Relaxed structures from a DFT study of one NO molecule in hydrogenated amorphous silicon carbonitride (SiCN:H) with 21% H (modelled as Si46N32C26H28)

They can include metastable forms, forms that only their symmetry keeps from distorting, and reference structures, such as a clean host or a free molecule. Many lattices were held, and may come from another functional. Learned potentials proposed many of the starting structures, and made any amorphous part.

A cell of the film with one added NO (26 C, 28 H, 33 N, 1 O and 46 Si atoms, net moment 1 μB), relaxed in r2SCAN+rVV10:
134
Lattice="10.6766 -0.1583 -0.1676 -0.1569 11.6929 0.0446 -0.16 0.0459 11.3852" pbc="T T T"
Si 6.558 5.172 0.182
H 1.85 7.642 0.203
Si 3.735 9.559 0.187
C 6.693 11.176 0.187
H 2.19 1.47 0.253
C 3.668 11.354 0.315
H 7.448 0.368 0.443
H 1.221 4.758 0.403
Si 4.699 2.994 0.503
N 5.622 6.67 0.454
O 9.473 3.289 0.656
H 1.416 11.086 0.79
H 10.516 6.992 1.245
C 9.469 7.319 1.26
H 6.973 3.105 1.381
C 6.157 3.839 1.368
Si 9.346 9.135 1.435
N 4.892 9.084 1.538
H 9.865 0.629 1.681
N 3.87 2.125 1.76
N 9.609 3.501 1.794
Si 6.153 10.324 1.809
Si 3.958 0.4 2.018
H 8.932 6.674 1.954
Si 4.984 7.387 1.95
H 2.605 8.043 1.973
Si 1.037 11.149 2.198
H 2.607 6.333 2.302
H 0.549 1.82 2.399
H 5.921 4.102 2.402
C 7.749 9.523 2.382
C 0.061 0.846 2.509
C 3.136 7.266 2.532
N 0.085 9.723 2.451
H 6.266 0.859 2.614
H 3.915 2.649 2.64
H 6.925 6.061 2.689
C 5.642 0.016 2.969
H 3.829 4.821 2.987
H 8.067 10.334 3.073
N 2.525 11.488 3.132
C 6.272 6.733 3.263
Si 7.381 8.258 3.705
H 1.387 4.347 3.8
Si 10.393 8.963 3.845
N 3.91 4.841 4.001
Si 10.266 0.402 4.086
H 8.58 1.95 4.075
N 9.054 7.87 4.247
H 0.952 8.385 4.226
N 8.689 0.983 4.388
Si 2.925 7.68 4.371
H 1.421 1.989 4.666
Si 5.217 5.843 4.657
N 9.989 10.398 4.666
H 6.227 1.994 4.782
Si 2.323 4.937 4.795
Si 2.959 11.18 4.812
N 6.457 9.128 4.891
Si 5.858 0.564 4.963
C 3.279 9.386 5.088
N 0.661 1.606 5.227
N 1.795 6.586 5.191
N 4.378 7.2 5.157
H 7.525 6.548 5.592
Si 4.913 8.723 5.585
N 4.255 0.499 5.701
Si 8.771 7.279 5.859
N 1.747 11.144 6.002
Si 8.632 0.856 6.115
H 9.438 3.015 6.129
H 2.087 2.986 6.188
C 2.48 3.986 6.35
Si 9.977 9.857 6.34
C 5.55 5.233 6.407
Si 7 9.709 6.455
C 6.916 11.611 6.473
H 6.505 4.71 6.569
N 9.948 6.274 6.634
Si 0.862 7.081 6.577
N 0.639 8.813 6.593
Si 2.159 9.615 6.574
Si 1.041 0.704 6.662
N 8.799 2.481 6.72
C 10.057 -0.117 6.945
C 8.546 8.841 6.926
Si 4.278 3.979 7.039
H 7.691 6.009 7.295
C 5.545 8.84 7.335
Si 4.122 1.001 7.489
N 4.958 2.495 7.661
Si 5.569 6.866 7.705
Si 2.048 4.735 8.046
C 2.188 1.01 8.176
C 1.446 6.477 8.247
C 7.333 6.521 8.184
Si 6.953 0.325 8.289
C 2.781 9.536 8.32
Si 8.92 2.724 8.43
Si 10.232 5.995 8.399
N 3.639 4.57 8.468
Si 8.236 8.052 8.605
Si 4.596 9.807 8.607
Si 9.842 -0.081 8.741
N 9.122 4.452 8.763
C 5.018 11.61 8.769
N 7.363 1.967 8.868
N 10.127 1.601 9.099
Si 1.937 11.027 9.1
N 8.078 11.068 9.129
C 4.419 6.924 9.245
Si 2.607 7.763 9.195
Si 5.844 2.703 9.255
N 1.253 3.852 9.279
Si 1.14 2.139 9.403
Si 7.643 5.162 9.354
C 9.799 7.487 9.515
N 0.313 10.683 9.501
C 6.053 4.41 9.841
Si 4.381 5.155 9.811
C 7.29 8.402 10.229
N 4.697 9.333 10.294
Si 0.058 9.194 10.413
Si 5.541 7.847 10.452
Si 5.114 0.225 10.637
N 5.085 1.966 10.636
Si 7.757 10.167 10.584
Si 1.891 3.908 10.947
C 1.91 8.525 10.906
N 1.618 2.218 11.044
N 7.941 5.659 10.981
Si 8.611 7.21 10.967
N 3.561 4.342 11.168
N 9.389 9.801 11.233

A cell of the film with one added NO (26 C, 28 H, 33 N, 1 O and 46 Si atoms, net moment 1 μB), relaxed in r2SCAN+rVV10:
134
Lattice="11.1336 0.1343 0.0898 0.134 11.1444 -0.0813 0.0886 -0.0813 11.3627" pbc="T T T"
H 3.114 3.102 0.046
C 9.509 6.236 0.138
H 4.308 6.592 0.245
H 1.133 1.578 0.324
O 1.875 4.938 0.279
H 10.252 5.462 0.362
Si 7.749 5.869 0.411
H 8.576 1.409 0.536
C 10.951 10.074 0.487
C 4.778 10.618 0.478
Si 1.556 10.307 0.619
N 6.961 7.383 0.841
Si 3.48 1.05 1.01
Si 6.231 3.473 1.019
C 9.664 7.526 0.997
C 8.213 10.197 0.991
C 1.618 0.93 1.065
Si 6.629 11.151 1.092
Si 4.084 8.83 1.259
N 7.591 4.496 1.482
N 6.41 1.804 1.552
Si 8 8.478 1.617
Si 9.844 10.54 1.842
H 4.957 5.325 1.866
H 1.01 6.057 1.915
C 2.453 9.408 2.005
H 3.953 3.931 2.158
C 4.993 4.274 2.206
N 10.235 0.913 2.595
Si 10.123 7.221 2.664
N 4.813 8.21 2.744
N 6.34 10.835 2.708
Si 0.905 1.224 2.779
C 3.774 1.256 2.822
N 0.526 6.378 2.759
Si 5.561 1.223 3
Si 8.417 4.585 3.077
N 10.448 9.086 3.116
N 1.663 2.958 3.248
N 9.877 3.713 3.191
Si 3.239 10.686 3.327
N 8.831 6.251 3.376
Si 1.127 9.242 3.391
Si 5.869 9.431 3.454
C 7.548 8.64 3.608
Si 9.659 2.036 3.713
C 1.473 10.963 3.898
Si 5.53 4.53 4.043
H 10.066 9.302 4.049
H 8.147 9.444 4.049
Si 3.101 2.468 4.139
Si 0.315 3.721 4.101
N 3.028 6.122 4.075
Si 1.374 6.518 4.224
Si 4.329 7.26 4.173
Si 7.606 6.979 4.413
C 5.848 6.312 4.486
C 4.536 10.177 4.523
N 5.762 1.521 4.642
C 7.25 3.946 4.563
N 11.027 2.3 4.761
N 1.27 8.175 4.752
N 8.658 1.424 5.032
C 4.217 3.769 5.215
Si 7.144 2.198 5.318
C 0.926 5.109 5.402
Si 4.529 0.621 5.51
N 2.914 1.384 5.524
Si 2.901 5.03 5.47
H 5.8 6.16 5.58
Si 1.48 0.342 5.719
H 10.061 4.373 6.039
N 8.21 6.459 5.995
C 3.896 7.923 6.026
Si 10.004 2.001 6.081
H 6.418 8.871 6.103
Si 4.998 9.365 6.11
Si 7.796 4.755 6.24
Si 2.125 8.495 6.275
C 9.381 3.721 6.602
N 11.184 0.909 6.737
H 4.197 7.107 6.689
N 2.24 10.18 6.653
H 3.131 5.594 6.82
H 7.865 7.01 6.785
H 10.125 9.393 6.931
N 6.477 2.155 6.961
Si 5.28 3.457 7.029
C 5.027 10.994 7.038
Si 0.536 5.811 7.387
N 6.459 4.696 7.469
C 1.051 7.671 7.62
H 8.828 11.179 7.556
Si 3.34 10.839 7.877
Si 6.299 0.729 7.965
H 2.462 2.045 8.107
H 1.542 4.953 8.055
Si 10.797 9.088 8.228
Si 0.364 0.863 8.322
Si 9.777 3.872 8.356
C 8.025 0.246 8.489
N 4.372 3.17 8.473
N 10.246 5.547 8.525
H 1.707 7.546 8.505
C 2.168 1.12 8.61
H 3.625 3.846 8.662
N 10.443 2.314 8.826
N 3.925 9.766 9.09
N 11.107 10.659 9.062
N 8.333 3.52 9.223
Si 6.912 4.485 9.26
Si 8.818 1.864 9.424
C 9.608 8.359 9.489
N 5.597 0.871 9.586
Si 9.246 6.535 9.632
H 2.366 1.277 9.674
H 3.224 9.334 9.686
Si 8.311 9.827 9.686
C 7.339 6.122 9.926
N 6.652 9.236 9.944
Si 4.94 2.432 9.973
Si 5.254 10.382 10.051
H 3.746 7.581 10.386
N 2.351 5.095 10.519
Si 10.149 10.891 10.549
N 6.058 3.593 10.6
Si 6.324 7.61 10.632
H 0.822 7.505 10.705
H 2.291 9.82 10.734
C 9.388 1.438 11.097
Si 10.687 8.348 11.137
N 3.808 2.219 11.221
C 4.498 7.519 11.179
H 10.106 2.215 11.372

A cell of the film with one added NO (26 C, 28 H, 33 N, 1 O and 46 Si atoms, net moment 1 μB), relaxed in r2SCAN+rVV10:
134
Lattice="11.1336 0.1343 0.0898 0.134 11.1444 -0.0813 0.0886 -0.0813 11.3627" pbc="T T T"
H 3.109 3.103 0.061
C 9.509 6.236 0.139
H 4.304 6.592 0.246
H 1.135 1.583 0.328
N 1.905 4.928 0.257
H 10.257 5.465 0.361
Si 7.749 5.868 0.412
H 8.582 1.41 0.539
C 10.952 10.074 0.488
C 4.777 10.618 0.479
Si 1.556 10.309 0.62
N 6.959 7.381 0.842
Si 3.479 1.052 1.011
Si 6.23 3.472 1.02
C 9.662 7.527 0.997
C 8.211 10.195 0.987
C 1.617 0.931 1.067
Si 6.627 11.151 1.091
Si 4.084 8.83 1.259
N 7.591 4.494 1.482
N 6.41 1.803 1.551
Si 7.999 8.477 1.616
Si 9.844 10.539 1.843
H 4.957 5.323 1.867
H 1.003 6.022 1.916
C 2.454 9.41 2.005
H 3.952 3.931 2.157
C 4.993 4.273 2.207
N 10.233 0.912 2.596
Si 10.124 7.219 2.662
N 4.813 8.211 2.744
N 6.344 10.835 2.708
Si 0.905 1.225 2.781
C 3.776 1.256 2.822
N 0.528 6.381 2.756
Si 5.562 1.223 3.001
Si 8.417 4.584 3.076
N 10.447 9.086 3.115
N 9.877 3.713 3.192
N 1.663 2.956 3.252
Si 3.239 10.687 3.327
N 8.829 6.25 3.373
Si 1.127 9.242 3.389
Si 5.87 9.432 3.453
C 7.549 8.64 3.607
Si 9.658 2.035 3.713
C 1.473 10.963 3.897
Si 5.53 4.529 4.043
H 10.066 9.302 4.047
H 8.147 9.444 4.048
Si 3.102 2.468 4.139
Si 0.315 3.72 4.102
N 3.028 6.121 4.075
Si 1.373 6.518 4.221
Si 4.329 7.26 4.171
Si 7.606 6.979 4.411
C 5.848 6.312 4.485
C 4.537 10.177 4.522
N 5.762 1.521 4.643
C 7.251 3.946 4.563
N 11.026 2.299 4.762
N 1.269 8.174 4.75
N 8.657 1.423 5.032
C 4.217 3.769 5.215
Si 7.144 2.197 5.319
C 0.926 5.108 5.404
Si 4.53 0.621 5.51
N 2.915 1.383 5.524
Si 2.901 5.03 5.469
H 5.8 6.161 5.579
Si 1.48 0.342 5.718
H 10.06 4.373 6.038
N 8.21 6.459 5.993
C 3.894 7.924 6.024
Si 10.003 2 6.081
H 6.417 8.87 6.102
Si 4.998 9.364 6.108
Si 7.796 4.755 6.24
Si 2.123 8.496 6.273
C 9.38 3.72 6.602
N 11.184 0.908 6.737
H 4.195 7.107 6.687
N 2.24 10.18 6.652
H 3.133 5.595 6.819
H 7.868 7.011 6.783
H 10.118 9.396 6.934
N 6.478 2.155 6.962
Si 5.281 3.457 7.029
C 5.028 10.993 7.039
Si 0.535 5.814 7.386
N 6.46 4.695 7.47
C 1.047 7.674 7.618
H 8.829 11.176 7.567
Si 3.34 10.838 7.877
Si 6.299 0.729 7.968
H 2.461 2.044 8.103
H 1.545 4.964 8.06
Si 10.794 9.09 8.228
Si 0.364 0.863 8.321
Si 9.776 3.872 8.356
C 8.024 0.248 8.497
N 4.371 3.169 8.474
N 10.246 5.548 8.524
H 1.704 7.553 8.503
C 2.168 1.12 8.608
H 3.614 3.836 8.649
N 10.443 2.314 8.826
N 3.924 9.766 9.091
N 11.108 10.66 9.062
N 8.334 3.521 9.225
Si 6.913 4.485 9.261
Si 8.819 1.865 9.427
C 9.607 8.361 9.492
N 5.594 0.871 9.588
Si 9.245 6.535 9.633
H 2.367 1.28 9.672
H 3.223 9.335 9.687
Si 8.311 9.827 9.696
C 7.339 6.122 9.927
N 6.65 9.235 9.946
Si 4.938 2.432 9.976
Si 5.253 10.381 10.053
H 3.745 7.581 10.386
O 2.357 5.114 10.496
N 6.057 3.593 10.6
Si 6.322 7.609 10.634
Si 10.154 10.894 10.55
H 0.822 7.506 10.704
H 2.29 9.823 10.734
C 9.393 1.439 11.1
Si 10.688 8.348 11.138
N 3.805 2.221 11.223
C 4.497 7.518 11.179
H 10.111 2.217 11.374

A cell of the film with one added NO (26 C, 28 H, 33 N, 1 O and 46 Si atoms, net moment 1 μB), relaxed in r2SCAN+rVV10:
134
Lattice="11.1336 0.1343 0.0898 0.134 11.1444 -0.0813 0.0886 -0.0813 11.3627" pbc="T T T"
H 3.129 3.11 0.01
O 1.885 4.912 0.095
C 9.535 6.25 0.111
H 4.334 6.607 0.217
H 1.16 1.593 0.298
H 10.279 5.477 0.333
Si 7.775 5.883 0.384
H 8.604 1.424 0.509
C 10.978 10.088 0.46
C 4.805 10.633 0.451
Si 1.582 10.322 0.591
N 6.987 7.396 0.815
C 1.644 0.944 1.038
Si 3.506 1.065 0.983
Si 6.258 3.487 0.992
C 9.689 7.541 0.97
C 8.239 10.211 0.965
Si 6.656 11.165 1.065
Si 4.112 8.846 1.232
N 6.436 1.818 1.524
N 7.618 4.51 1.456
Si 8.026 8.493 1.59
H 4.984 5.339 1.839
Si 9.87 10.554 1.814
H 1.032 6.066 1.885
C 2.48 9.424 1.977
H 3.98 3.944 2.13
C 5.02 4.289 2.179
N 10.261 0.927 2.567
Si 10.15 7.237 2.636
N 0.557 6.399 2.727
N 4.84 8.225 2.717
N 6.367 10.85 2.682
Si 0.931 1.238 2.752
C 3.8 1.271 2.795
Si 5.587 1.237 2.973
Si 8.444 4.599 3.05
N 10.475 9.1 3.089
N 1.689 2.974 3.22
N 9.905 3.728 3.163
N 8.859 6.265 3.349
Si 3.266 10.701 3.3
Si 1.155 9.256 3.362
Si 5.896 9.446 3.428
C 7.575 8.654 3.581
Si 9.686 2.05 3.684
C 1.5 10.978 3.87
Si 5.557 4.544 4.016
N 3.056 6.135 4.048
H 10.093 9.317 4.021
H 8.174 9.459 4.022
Si 3.128 2.483 4.111
Si 0.342 3.734 4.073
Si 4.357 7.275 4.146
Si 1.402 6.533 4.195
Si 7.633 6.994 4.386
C 7.278 3.961 4.535
C 5.875 6.326 4.459
C 4.562 10.192 4.496
N 5.788 1.537 4.615
N 11.055 2.313 4.732
N 1.297 8.189 4.724
N 8.685 1.439 5.003
C 4.244 3.783 5.188
Si 7.171 2.212 5.29
Si 2.928 5.044 5.443
C 0.952 5.123 5.372
Si 4.555 0.636 5.483
N 2.94 1.399 5.496
H 5.828 6.175 5.553
Si 1.507 0.356 5.691
H 10.088 4.387 6.011
N 8.238 6.473 5.968
C 3.922 7.937 5.998
Si 10.031 2.015 6.052
H 6.444 8.886 6.076
Si 5.024 9.379 6.083
Si 7.823 4.769 6.213
Si 2.151 8.509 6.247
N 0.078 0.79 6.619
C 9.408 3.734 6.574
N 2.266 10.194 6.626
H 4.223 7.121 6.662
H 3.154 5.609 6.794
H 7.895 7.024 6.758
N 6.505 2.17 6.933
H 10.151 9.408 6.904
Si 5.308 3.471 7.002
C 5.053 11.009 7.011
N 6.486 4.71 7.441
Si 0.561 5.825 7.358
H 8.855 11.193 7.529
C 1.076 7.684 7.591
Si 6.326 0.743 7.938
Si 3.366 10.854 7.85
H 1.564 4.963 8.024
H 2.488 2.061 8.08
Si 10.823 9.102 8.2
Si 0.39 0.877 8.294
Si 9.803 3.885 8.328
N 4.4 3.182 8.445
C 8.052 0.26 8.461
N 10.272 5.561 8.497
H 1.733 7.557 8.476
C 2.194 1.135 8.582
H 3.657 3.861 8.638
N 10.47 2.328 8.799
N 11.135 10.673 9.034
N 3.952 9.781 9.063
N 8.36 3.534 9.195
Si 6.939 4.499 9.233
Si 8.845 1.877 9.397
C 9.634 8.373 9.462
N 5.625 0.885 9.559
H 2.393 1.292 9.646
Si 9.272 6.549 9.605
H 3.251 9.349 9.659
Si 8.339 9.841 9.659
Si 4.968 2.446 9.946
C 7.365 6.136 9.899
N 6.679 9.25 9.917
Si 5.282 10.396 10.024
N 2.454 5.132 10.388
H 3.774 7.598 10.359
Si 10.175 10.905 10.522
N 6.085 3.607 10.573
Si 6.351 7.625 10.606
H 0.847 7.518 10.678
H 2.318 9.835 10.707
C 9.415 1.452 11.07
Si 10.713 8.362 11.109
N 3.834 2.232 11.192
C 4.525 7.535 11.152
H 10.133 2.229 11.345

A cell of the film with one added NO (26 C, 28 H, 33 N, 1 O and 46 Si atoms, net moment 1 μB), relaxed in r2SCAN+rVV10:
134
Lattice="11.1336 0.1343 0.0898 0.134 11.1444 -0.0813 0.0886 -0.0813 11.3627" pbc="T T T"
H 3.131 3.114 0.023
C 9.537 6.251 0.11
H 4.33 6.605 0.212
H 1.163 1.595 0.294
N 1.872 4.926 0.254
H 10.286 5.481 0.331
Si 7.777 5.883 0.382
C 4.805 10.632 0.447
H 8.608 1.427 0.509
C 10.979 10.088 0.46
Si 1.584 10.321 0.589
N 6.987 7.397 0.811
C 1.646 0.944 1.033
Si 3.508 1.066 0.98
Si 6.258 3.487 0.988
C 9.689 7.542 0.968
C 8.241 10.211 0.96
Si 6.655 11.166 1.06
Si 4.112 8.844 1.228
N 6.436 1.818 1.519
N 7.619 4.509 1.452
Si 8.027 8.492 1.587
H 4.985 5.34 1.837
Si 9.873 10.554 1.815
H 1.025 6.033 1.887
C 2.482 9.424 1.975
H 3.979 3.947 2.126
C 5.02 4.289 2.176
N 10.264 0.927 2.568
Si 10.152 7.235 2.634
Si 0.935 1.238 2.746
N 0.557 6.399 2.727
N 4.841 8.225 2.713
N 6.371 10.85 2.677
C 3.803 1.27 2.792
Si 5.59 1.238 2.97
Si 8.445 4.598 3.047
N 10.475 9.101 3.087
N 1.689 2.968 3.222
N 9.905 3.727 3.165
N 8.857 6.265 3.344
Si 3.268 10.701 3.297
Si 1.155 9.256 3.359
Si 5.897 9.446 3.422
C 7.576 8.654 3.577
Si 9.689 2.049 3.687
C 1.501 10.978 3.867
Si 5.558 4.544 4.013
N 3.056 6.136 4.046
H 10.094 9.317 4.02
H 8.174 9.459 4.018
Si 3.13 2.482 4.11
Si 0.343 3.734 4.074
Si 4.357 7.275 4.141
Si 1.402 6.533 4.192
Si 7.633 6.993 4.382
C 7.278 3.96 4.534
C 5.876 6.326 4.456
C 4.566 10.191 4.492
N 5.79 1.535 4.612
N 11.054 2.315 4.739
N 1.298 8.189 4.722
N 8.686 1.437 5.005
C 4.245 3.783 5.185
Si 7.172 2.212 5.29
Si 2.931 5.045 5.44
C 0.956 5.123 5.376
Si 4.558 0.635 5.48
N 2.943 1.397 5.495
H 5.827 6.176 5.549
Si 1.506 0.357 5.688
H 10.086 4.387 6.009
N 8.237 6.474 5.965
C 3.923 7.938 5.995
Si 10.03 2.015 6.056
H 6.446 8.885 6.072
Si 5.027 9.379 6.079
Si 7.823 4.77 6.212
Si 2.152 8.511 6.244
N 0.077 0.786 6.619
C 9.406 3.736 6.575
N 2.268 10.195 6.622
H 4.224 7.122 6.658
H 3.163 5.609 6.791
H 7.892 7.026 6.754
N 6.504 2.17 6.932
H 10.15 9.409 6.904
Si 5.307 3.472 6.998
C 5.056 11.008 7.008
N 6.486 4.71 7.441
Si 0.567 5.828 7.359
H 8.856 11.193 7.533
C 1.078 7.688 7.59
Si 3.368 10.853 7.846
Si 6.326 0.744 7.937
H 1.577 4.978 8.032
H 2.486 2.058 8.071
Si 10.823 9.104 8.199
Si 0.391 0.876 8.293
Si 9.805 3.888 8.328
N 4.395 3.184 8.442
C 8.052 0.262 8.464
N 10.277 5.562 8.497
H 1.736 7.567 8.474
C 2.196 1.135 8.578
H 3.634 3.845 8.615
N 10.471 2.329 8.796
N 11.134 10.674 9.034
N 3.952 9.781 9.06
N 8.362 3.536 9.196
Si 6.94 4.501 9.23
Si 8.847 1.879 9.397
C 9.635 8.375 9.461
N 5.622 0.887 9.556
H 2.396 1.295 9.642
Si 9.275 6.55 9.604
H 3.251 9.351 9.657
Si 8.338 9.841 9.66
Si 4.964 2.448 9.944
C 7.367 6.137 9.896
N 6.678 9.25 9.914
Si 5.281 10.397 10.021
H 3.773 7.597 10.353
O 2.358 5.099 10.503
Si 10.178 10.906 10.523
N 6.083 3.609 10.568
Si 6.351 7.624 10.602
H 0.849 7.519 10.675
H 2.316 9.832 10.703
C 9.42 1.454 11.07
C 4.524 7.532 11.147
Si 10.716 8.362 11.109
N 3.832 2.236 11.191
H 10.14 2.23 11.342

A cell of the film with one added NO (26 C, 28 H, 33 N, 1 O and 46 Si atoms, net moment 1 μB), relaxed in r2SCAN+rVV10:
134
Lattice="11.3335 0.0023 -0.0803 0.0021 11.3326 0.0532 -0.0801 0.0533 11.3846" pbc="T T T"
C 6.931 3.208 0.135
H 10.318 8.055 0.12
N 0.324 1.19 0.206
H 0.282 5.016 0.409
Si 2.73 4.595 0.596
H 6.837 4.15 0.688
Si 10.503 4.096 0.822
H 2.65 10.967 0.823
H 8.461 5.573 1.016
C 2.531 2.887 1.051
O 4.213 8.3 1.091
N 3.082 8.577 1.066
N 7.053 0.031 1.272
N 4.889 1.45 1.328
N 9.176 1.543 1.351
Si 6.518 1.791 1.422
C 10.172 10.438 1.445
Si 10.858 1.134 1.647
H 1.551 3.05 1.647
C 9.091 4.984 1.694
N 11.204 3.058 1.969
Si 8.636 11.324 1.968
C 2.617 5.476 2.244
H 10.556 9.721 2.188
Si 3.721 2.196 2.323
H 9.598 5.725 2.346
H 1.714 6.107 2.276
H 3.454 6.177 2.389
H 6.572 8.216 2.429
N 7.028 2.59 2.827
H 1.951 0.653 2.878
N 2.965 0.77 2.894
Si 8.075 4.071 3.032
H 6.08 5.342 2.978
H 8.243 8.306 3.012
C 7.191 8.322 3.33
H 2.326 8.546 3.329
C 11.199 0.934 3.599
Si 10.921 2.84 3.625
N 4.208 3.362 3.621
C 6.755 5.125 3.834
C 8.28 11.257 3.768
Si 2.735 4.375 3.887
N 4.937 9.98 3.935
Si 7.861 1.769 4.138
Si 6.759 9.997 4.109
Si 3.768 11.307 4.249
C 9.152 3.169 4.275
N 2.505 8.486 4.333
C 1.31 3.309 4.539
Si 10.114 11.002 4.492
Si 6.909 6.929 4.571
Si 5.694 3.675 4.679
H 4.66 0.99 4.796
H 2.417 6.464 4.8
Si 4.206 8.652 4.855
N 10.847 9.384 4.88
Si 1.196 1.379 5.005
N 2.931 5.616 5.081
N 5.218 7.215 5.113
N 6.725 2.246 5.42
C 2.26 11.165 5.396
Si 1.329 9.268 5.457
N 8.308 7.24 5.665
N 6.931 10.077 5.834
N 10.484 4.753 5.939
Si 9.837 8.209 5.873
N 9.68 0.173 6.016
Si 9.007 3.918 6.012
Si 4.29 6.015 6.054
H 10.896 7.228 6.057
Si 0.63 3.853 6.219
N 5.139 4.529 6.162
H 10.571 5.575 6.527
C 4.082 9.269 6.548
C 0.457 2.02 6.648
Si 8.373 10.56 6.646
H 3.33 3.071 6.717
N 7.756 4.882 6.876
N 1.529 8.502 6.965
Si 5.674 10.036 7.023
Si 3.072 10.801 7.013
Si 10.179 1.436 7.07
Si 7.363 1.887 7.067
N 8.941 2.587 7.082
Si 8.382 6.424 7.254
H 1.612 5.823 7.359
C 9.151 9.091 7.441
Si 6.204 4.348 7.509
H 9.804 6.41 7.635
N 7.694 0.29 7.716
C 3.18 2.717 7.742
C 1.214 4.867 7.7
N 3.862 6.641 7.704
Si 3.064 8.251 7.656
C 4.632 11.366 7.891
Si 1.645 1.681 8.018
H 10.094 9.366 7.983
C 6.237 2.679 8.161
H 0.277 5.092 8.235
Si 4.634 1.779 8.332
C 1.76 11.166 8.313
N 6.218 9.249 8.492
N 7.734 7.007 8.741
C 10.301 0.82 8.836
Si 7.833 8.707 8.834
Si 0.109 10.781 8.838
Si 2.261 3.948 8.894
N 5.6 4.887 9.103
Si 8.645 0.161 9.162
H 6.981 6.493 9.193
Si 4.361 6.061 9.287
N 3.332 9.061 9.32
Si 4.87 9.993 9.272
H 7.091 1.638 9.557
C 1.276 2.563 9.619
Si 5.888 3.286 9.904
Si 2.131 10.191 9.923
N 4.595 2.085 10.08
Si 10.95 2.089 10.127
H 2.144 6.036 10.135
H 4.848 7.163 10.139
C 2.894 5.219 10.219
N 0.344 9.801 10.2
C 8.478 9.85 10.202
C 7.748 1.166 10.273
N 5.413 10.714 10.721
N 9.86 3.297 10.753
C 2.753 0.078 11.141
Si 7.082 10.946 11.068
Si 4.444 0.755 11.182
Si 1.835 1.696 11.178
Si 10.168 9.563 11.2
Si 8.486 2.419 11.325

A cell of the film with one added NO (26 C, 28 H, 33 N, 1 O and 46 Si atoms, net moment 1 μB), relaxed in r2SCAN+rVV10:
134
Lattice="11.3335 0.0023 -0.0803 0.0021 11.3326 0.0532 -0.0801 0.0533 11.3846" pbc="T T T"
C 6.927 3.208 0.131
H 10.319 8.056 0.11
N 0.32 1.193 0.2
H 0.269 5.023 0.402
Si 2.734 4.594 0.594
H 6.833 4.149 0.684
Si 10.497 4.098 0.815
H 2.657 10.952 0.8
C 2.529 2.887 1.045
H 8.453 5.573 1.012
O 3.262 8.622 1.21
N 7.051 0.03 1.268
N 4.886 1.448 1.321
N 9.173 1.543 1.345
Si 6.515 1.789 1.417
C 10.171 10.439 1.437
Si 10.855 1.138 1.64
H 1.548 3.052 1.641
N 4.352 8.416 1.59
C 9.083 4.983 1.689
N 11.2 3.06 1.963
Si 8.635 11.323 1.961
C 2.616 5.474 2.241
H 10.555 9.721 2.181
Si 3.719 2.194 2.317
H 9.59 5.724 2.34
H 1.706 6.095 2.265
H 3.444 6.188 2.379
H 6.641 8.207 2.41
N 7.024 2.587 2.822
H 1.948 0.65 2.869
N 2.963 0.765 2.884
Si 8.07 4.069 3.027
H 6.075 5.344 2.977
H 8.283 8.306 3.061
C 7.218 8.317 3.336
H 2.288 8.471 3.339
C 11.196 0.935 3.592
Si 10.917 2.842 3.619
N 4.205 3.357 3.62
C 6.752 5.122 3.831
C 8.279 11.256 3.761
Si 2.735 4.374 3.881
N 4.934 9.962 3.911
Si 7.857 1.768 4.133
Si 6.766 9.99 4.098
Si 3.76 11.297 4.236
C 9.148 3.169 4.27
N 2.497 8.478 4.336
C 1.307 3.309 4.532
Si 10.111 11.001 4.486
Si 6.911 6.924 4.57
Si 5.691 3.673 4.676
H 4.669 0.964 4.785
H 2.404 6.453 4.813
Si 4.201 8.638 4.846
N 10.845 9.382 4.877
Si 1.192 1.379 4.997
N 2.93 5.609 5.083
N 5.219 7.21 5.112
N 6.721 2.243 5.415
C 2.255 11.163 5.387
Si 1.323 9.266 5.457
N 8.307 7.236 5.668
N 6.923 10.08 5.824
N 10.48 4.754 5.933
Si 9.833 8.208 5.873
N 9.676 0.172 6.01
Si 9.004 3.918 6.007
Si 4.289 6.012 6.054
H 10.895 7.229 6.059
Si 0.627 3.853 6.213
N 5.138 4.527 6.16
H 10.568 5.574 6.522
C 4.078 9.27 6.535
C 0.453 2.02 6.64
Si 8.366 10.561 6.638
H 3.326 3.073 6.711
N 7.754 4.881 6.875
N 1.524 8.506 6.968
Si 5.669 10.036 7.015
Si 3.069 10.803 7.003
Si 10.175 1.436 7.064
Si 7.359 1.888 7.063
N 8.937 2.586 7.076
Si 8.382 6.421 7.256
H 1.608 5.825 7.354
C 9.145 9.092 7.435
Si 6.202 4.348 7.507
H 9.804 6.407 7.638
N 7.689 0.29 7.71
C 3.177 2.719 7.736
C 1.211 4.868 7.694
N 3.862 6.644 7.704
Si 3.062 8.253 7.652
C 4.627 11.367 7.883
Si 1.641 1.684 8.011
H 10.086 9.374 7.977
C 6.234 2.68 8.157
H 0.274 5.093 8.229
Si 4.63 1.781 8.327
C 1.755 11.169 8.301
N 6.213 9.248 8.483
N 7.732 7.008 8.74
C 10.297 0.821 8.83
Si 7.828 8.708 8.829
Si 0.105 10.781 8.829
Si 2.257 3.949 8.888
N 5.599 4.889 9.101
Si 8.641 0.161 9.156
H 6.98 6.492 9.193
Si 4.358 6.062 9.288
N 3.329 9.065 9.317
Si 4.867 9.996 9.267
H 7.085 1.637 9.554
C 1.271 2.566 9.612
Si 5.885 3.286 9.9
Si 2.131 10.202 9.909
N 4.591 2.088 10.074
Si 10.946 2.091 10.12
H 2.143 6.036 10.136
H 4.841 7.163 10.149
C 2.892 5.218 10.216
N 0.345 9.805 10.192
C 8.475 9.851 10.196
C 7.745 1.165 10.269
N 9.854 3.298 10.746
N 5.412 10.718 10.712
C 2.749 0.085 11.126
Si 7.079 10.945 11.064
Si 4.44 0.755 11.174
Si 1.832 1.697 11.17
Si 10.167 9.565 11.192
Si 8.482 2.419 11.319
